Relaxed structures from a DFT study of interstitial H in amorphous Sn-Zn oxide (Sn:Zn = 1:2)

They can include metastable forms and reference structures, such as a clean host or a free molecule. Learned potentials proposed many of the starting structures, and made any amorphous part.

A periodic cell (O88Sn22Zn44), relaxed in r2SCAN:
154
Lattice="12.4303 0 0 0 12.4303 0 0 0 12.4303" pbc="T T T"
O 5.229 6.179 0.065
O 10.602 9.2 0.054
Zn 3.551 5.001 0.234
O 11.572 2.817 0.357
Zn 0.441 5.834 0.415
O 6.371 11.754 0.356
O 9.853 11.914 0.355
Zn 8.03 0.421 0.475
Zn 11.197 0.897 0.516
O 2.539 6.543 0.522
Sn 9.083 5.849 0.644
O 2.543 12.161 0.626
O 6.461 2.529 0.74
O 2.006 9.176 0.713
Sn 6.378 9.659 0.798
Zn 4.564 12.021 1.071
Zn 4.646 2.734 1.302
O 0.225 7.515 1.644
O 0.931 4.59 1.71
O 7.346 5.272 1.697
O 6.788 7.851 1.821
Sn 10.078 10.473 1.768
O 8.801 1.532 1.877
Sn 7.961 3.327 1.854
O 9.67 7.21 1.896
Zn 1.685 10.726 1.897
O 8.101 10.053 2.015
O 12.076 10.74 1.999
Sn 5.545 6.215 2.134
O 4.261 4.503 2.203
Sn 2.242 7.642 2.234
O 4.239 1.112 2.294
O 12.018 1.19 2.265
Sn 12.099 3.198 2.296
O 9.888 4.359 2.296
O 5.275 10.509 2.358
Zn 2.304 1.2 2.482
O 4.236 7.738 2.451
Zn 11.341 7.717 2.96
Zn 2.416 4.522 3.1
Sn 8.331 8.102 3.123
O 1.576 2.744 3.449
O 2.133 9.329 3.38
O 9.959 11.808 3.372
O 1.553 12.09 3.393
O 10.127 9.12 3.465
Zn 6.873 10.748 3.497
Zn 4.117 9.612 3.6
Zn 8.725 0.868 3.675
Sn 11.936 12.11 3.659
O 7.458 3.263 3.807
O 2.288 6.341 3.871
Zn 5.124 0.708 4.031
Sn 10.124 5.159 4.142
O 11.592 3.597 4.187
O 5.524 5.856 4.235
O 8.497 6.447 4.283
O 11.613 6.414 4.284
Zn 5.681 3.9 4.431
O 6.98 12.409 4.391
O 7.41 9.193 4.491
O 4.178 11.569 4.774
O 4.905 2.322 5.007
Zn 1.186 9.462 5.036
Zn 3.877 6.784 5.081
O 11.996 10.624 5.112
Zn 2.381 12.333 5.1
O 11.976 0.938 5.258
O 4.306 8.793 5.348
Zn 0.73 6.107 5.438
Zn 10.166 9.738 5.354
Sn 0.627 2.743 5.468
O 8.877 1.273 5.609
Zn 7.092 5.978 5.55
Zn 8.17 3.086 5.75
Zn 6.192 8.708 5.84
O 1.602 4.444 5.942
O 9.573 4.479 5.862
O 2.093 1.492 6.115
O 0.932 7.947 6.179
O 2.081 10.736 6.338
Sn 7.655 12.155 6.325
O 6.749 4.259 6.529
O 9.12 10.875 6.538
Zn 10.581 1.367 6.622
Zn 4 2.052 6.575
O 10.119 8.235 6.625
Sn 4.123 10.708 6.634
O 6.243 10.641 6.727
Zn 0.202 11.446 6.818
O 3.578 6.382 7.049
O 6.654 7.252 6.956
O 11.745 2.913 7.084
O 11.901 5.965 7.391
Zn 2.584 8.071 7.41
O 4.037 0.14 7.544
Zn 2.591 4.713 7.645
Zn 8.594 7.529 7.594
Sn 10.581 4.485 7.688
Sn 11.815 7.961 7.677
O 9.013 3.057 7.867
O 7.149 0.706 7.998
O 4.151 9.249 8.018
O 11.904 9.995 8.016
O 3.313 2.917 8.11
Zn 2.236 0.865 8.176
Zn 10.1 10.842 8.221
O 0.496 0.123 8.325
O 10.074 0.432 8.293
O 8.986 5.72 8.287
Sn 7.416 4.505 8.413
Zn 4.976 6.927 8.38
Zn 6.537 9.754 8.49
O 1.185 8.018 8.814
Zn 5.357 0.376 8.975
O 7.798 8.523 9.072
Sn 8.619 1.555 9.229
Zn 1.033 9.947 9.27
O 6.062 5.632 9.369
Zn 11.7 0.993 9.461
O 10.632 7.875 9.561
O 11.171 4.514 9.695
O 2.49 4.82 9.71
O 5.706 11.002 9.666
O 7.497 3.188 9.892
O 2.604 10.928 9.925
O 9.558 10.564 10.032
Sn 3.331 2.98 10.145
Zn 2.12 6.72 10.052
O 3.876 7.617 10.081
Zn 4.166 9.718 10.111
O 2.103 1.388 10.18
O 4.974 1.816 10.18
Zn 11.373 6.328 10.323
O 10.261 1.963 10.402
Sn 9.072 8.669 10.63
O 7.771 0.717 10.888
Zn 7.147 11.312 10.889
Zn 6.521 6.293 11.086
O 0.322 10.274 11.11
Zn 10.922 11.126 11.235
Sn 1.69 12.121 11.226
O 12.206 0.311 11.326
Zn 6.452 2.312 11.277
O 0.516 7.069 11.287
Sn 10.492 3.657 11.373
O 8.352 6.868 11.488
O 7.684 9.615 11.713
O 3.552 3.242 12.125
Zn 3.919 7.725 12.072
O 4.786 9.412 12.073
O 10.913 5.55 12.174
O 8.745 3.957 12.333
Sn 0.189 8.754 12.385
